Relaxed surfaces of CsSr2BaGe4 (Pmmn)

Miller indices refer to the conventional cell with roughly a = 5.0 Å, b = 4.2 Å, c = 24.7 Å. A slab's termination, or an adsorbate's site, needn't be the most stable one. Unless it was free, the lattice is the bulk crystal's, which may come from another functional.

A (001) slab (2 Ba, 2 Cs, 8 Ge and 4 Sr atoms), relaxed in r2SCAN:
16
Lattice="4.187 0 0 0 5.0016 0 0 0 38.3839" pbc="T T F"
Cs 3.14 3.751 8.145
Ge 1.047 1.25 9.815
Ge 3.14 1.25 11.328
Sr 1.047 3.751 11.941
Sr 3.14 1.25 14.604
Ge 1.047 3.751 15.338
Ge 3.14 3.751 16.902
Ba 1.047 1.25 17.831
Ba 3.14 3.751 20.553
Ge 1.047 1.25 21.482
Ge 3.14 1.25 23.046
Sr 1.047 3.751 23.78
Sr 3.14 1.25 26.443
Ge 1.047 3.751 27.056
Ge 3.14 3.751 28.569
Cs 1.047 1.25 30.239

A (001) slab with Cs2 beyond the crystal's formula (4 Ba, 6 Cs, 16 Ge and 8 Sr atoms), relaxed in r2SCAN:
34
Lattice="5.0016 0 0 0 8.3739 0 0 0 43.905" pbc="T T F"
Cs 1.25 7.313 6.174
Cs 3.751 1.054 10.818
Cs 3.751 5.227 10.819
Ge 1.25 3.141 12.571
Ge 1.25 7.328 12.567
Ge 1.25 1.047 14.083
Ge 1.25 5.235 14.083
Sr 3.751 3.141 14.69
Sr 3.751 7.328 14.687
Sr 1.25 1.047 17.359
Sr 1.25 5.235 17.359
Ge 3.751 3.141 18.098
Ge 3.751 7.328 18.098
Ge 3.751 1.047 19.661
Ge 3.751 5.234 19.661
Ba 1.25 3.141 20.594
Ba 1.25 7.328 20.594
Ba 3.751 1.046 23.311
Ba 3.751 5.233 23.311
Ge 1.25 3.14 24.244
Ge 1.25 7.327 24.244
Ge 1.25 1.046 25.807
Ge 1.25 5.233 25.807
Sr 3.751 3.14 26.546
Sr 3.751 7.326 26.546
Sr 1.25 1.046 29.215
Sr 1.25 5.233 29.218
Ge 3.751 3.14 29.822
Ge 3.751 7.326 29.822
Ge 3.751 1.046 31.334
Ge 3.751 5.233 31.338
Cs 1.25 3.133 33.087
Cs 1.25 7.334 33.086
Cs 3.751 5.248 37.731

A (001) slab with Ba4Ge4 beyond the crystal's formula (6 Ba, 2 Cs, 12 Ge and 4 Sr atoms), relaxed in r2SCAN:
24
Lattice="4.187 0 0 0 5.0016 0 0 0 50.3018" pbc="T T F"
Ba 3.14 1.25 8.004
Ge 1.047 3.751 8.928
Ge 3.14 3.751 10.466
Ba 1.047 1.25 11.396
Ba 3.14 3.751 14.124
Ge 1.047 1.25 15.054
Ge 3.14 1.25 16.619
Sr 1.047 3.751 17.353
Sr 3.14 1.25 20.015
Ge 1.047 3.751 20.626
Ge 3.14 3.751 22.143
Cs 1.047 1.25 23.775
Cs 3.14 3.751 26.527
Ge 1.047 1.25 28.158
Ge 3.14 1.25 29.675
Sr 1.047 3.751 30.286
Sr 3.14 1.25 32.949
Ge 1.047 3.751 33.683
Ge 3.14 3.751 35.248
Ba 1.047 1.25 36.178
Ba 3.14 3.751 38.906
Ge 1.047 1.25 39.835
Ge 3.14 1.25 41.373
Ba 1.047 3.751 42.298
